Relaxed structures from a DFT study of Al on Si's site next to As on Si's site in SiO2 (P3221)

They can include metastable forms, forms that only their symmetry keeps from distorting, and reference structures, such as a clean host or a free molecule. Many lattices were held, and may come from another functional. Learned potentials proposed many of the starting structures, and made any amorphous part.

A supercell with the defect (1 Al, 1 As, 96 O and 46 Si atoms, charge -1, net moment 1 μB), relaxed in HSE06:
144
Lattice="-12.2981 4.2602 0 -2.4596 -12.7805 0 7.3788 4.2602 10.8321" pbc="T T T"
Si -8.509 -6.271 0.032
Al -13.429 -6.164 0.01
Si -11.029 -2.054 0.007
Si -1.185 -1.98 -0.001
Si -8.537 2.284 0.002
O -4.548 -10.61 0.19
O -2.18 -6.06 0.62
O -7.033 -6.013 0.635
O -11.843 -5.931 0.636
O -12.028 2.53 0.638
O -9.589 -1.801 0.681
O -4.642 -1.789 0.663
O -7.073 2.488 0.651
O -7.11 -2.525 1.113
O -4.583 1.781 1.138
O -9.442 -6.789 1.233
O -4.601 -6.804 1.165
O -12.037 -2.579 1.15
O -2.174 -2.495 1.171
O -9.557 1.805 1.159
O -2.129 -10.959 1.347
As -3.699 -10.568 1.82
Si -1.193 -6.575 1.789
Si -10.943 -6.504 1.796
Si -6.05 -6.526 1.804
Si -8.54 -2.272 1.81
Si -3.626 -2.259 1.824
Si -11.017 2.045 1.796
Si -6.042 2.003 1.792
O -11.501 -7.893 2.423
O -6.561 -7.911 2.444
O 0.774 -3.609 2.432
O -1.759 0.638 2.394
O -1.74 -7.928 2.478
O -9.011 -3.64 2.513
O -4.122 -3.638 2.491
O -6.542 0.622 2.455
O -1.084 -5.416 2.916
O -8.438 -1.115 2.93
O -10.839 -5.458 3.036
O -5.982 -5.41 2.968
O -3.574 -1.132 2.976
O 1.343 -1.096 2.955
O -5.968 3.116 2.958
O -3.4 -9.833 3.488
Si -7.499 -8.522 3.605
Si -5.074 -4.26 3.635
Si -0.157 -4.272 3.57
Si -7.506 0.013 3.599
Si -2.629 0.019 3.601
Si -10.004 4.312 3.574
Si -9.947 -4.289 3.661
Si -2.514 -8.516 3.772
O -8.425 -7.371 4.24
O -1.088 -3.141 4.239
O -8.439 1.163 4.229
O 1.387 1.204 4.24
O -3.48 -7.351 4.325
O -10.914 -3.159 4.279
O -6.026 -3.124 4.262
O -3.554 1.136 4.294
O 0.781 -4.908 4.719
O -1.666 -0.626 4.726
O -9.09 3.659 4.739
O -9.011 -4.883 4.839
O -4.167 -4.874 4.817
O -6.604 -0.627 4.771
O -4.107 3.647 4.77
O -1.449 -8.996 4.897
Si -8.489 -6.287 5.432
Si 1.296 -6.27 5.406
Si -6.103 -2.008 5.431
Si -1.167 -2.007 5.385
Si -8.552 2.29 5.382
Si -3.624 2.266 5.442
Si 1.357 2.293 5.427
Si -3.608 -6.233 5.47
O -9.552 -1.751 6.043
O -7.107 2.575 6.034
O -7.033 -6.062 6.076
O -2.155 -5.953 6.093
O -4.651 -1.767 6.079
O 0.277 -1.752 6.052
O 2.825 2.389 6.069
O -2.2 2.492 6.145
O -2.183 -2.508 6.529
O 2.736 -2.489 6.529
O -4.589 -6.784 6.623
O 0.29 -6.736 6.577
O -7.121 -2.51 6.573
O -4.67 1.788 6.569
O 0.301 1.812 6.552
O -7.014 5.935 6.582
Si -1.158 -6.499 7.235
Si -3.624 -2.282 7.215
Si -8.566 -2.234 7.232
Si 1.294 -2.249 7.201
Si 3.825 1.897 7.22
Si -6.127 2.039 7.202
Si -1.139 1.999 7.248
Si -6.048 -6.545 7.262
O -4.117 -3.674 7.844
O 0.769 -3.63 7.841
O -6.682 0.664 7.8
O -1.692 -7.877 7.872
O 3.178 -7.859 7.885
O 3.306 0.526 7.886
O -1.611 0.604 7.902
O -4.117 4.855 7.904
O 3.785 -5.339 8.341
O -5.983 -5.43 8.409
O -1.101 -5.384 8.395
O -3.501 -1.154 8.361
O 1.372 -1.142 8.375
O 3.868 3.025 8.358
O -6.041 3.145 8.376
O -1.062 3.112 8.414
Si 2.242 -8.546 9.004
Si -0.146 -4.252 9.015
Si -5.086 -4.23 9.032
Si -2.581 -0.025 9.037
Si 2.312 -0.013 9.037
Si -7.584 0.062 9.011
Si -5.083 4.25 9.047
Si -0.144 4.272 9.043
O 1.124 -7.509 9.551
O -6.023 -3.109 9.61
O 3.732 -3.022 9.566
O 1.386 1.172 9.618
O -1.058 -3.115 9.689
O -3.525 1.124 9.652
O -6.007 5.403 9.687
O -1.09 5.392 9.701
O 0.794 -4.924 10.136
O -4.106 -4.866 10.166
O -1.664 -0.636 10.217
O -6.684 -0.441 10.203
O -4.181 3.592 10.212
O 5.626 3.633 10.18
O 0.801 3.655 10.198
O 3.183 -0.59 10.266
Si 1.259 -6.365 10.691
Si 3.736 -2.005 10.812
Si 1.297 2.254 10.815
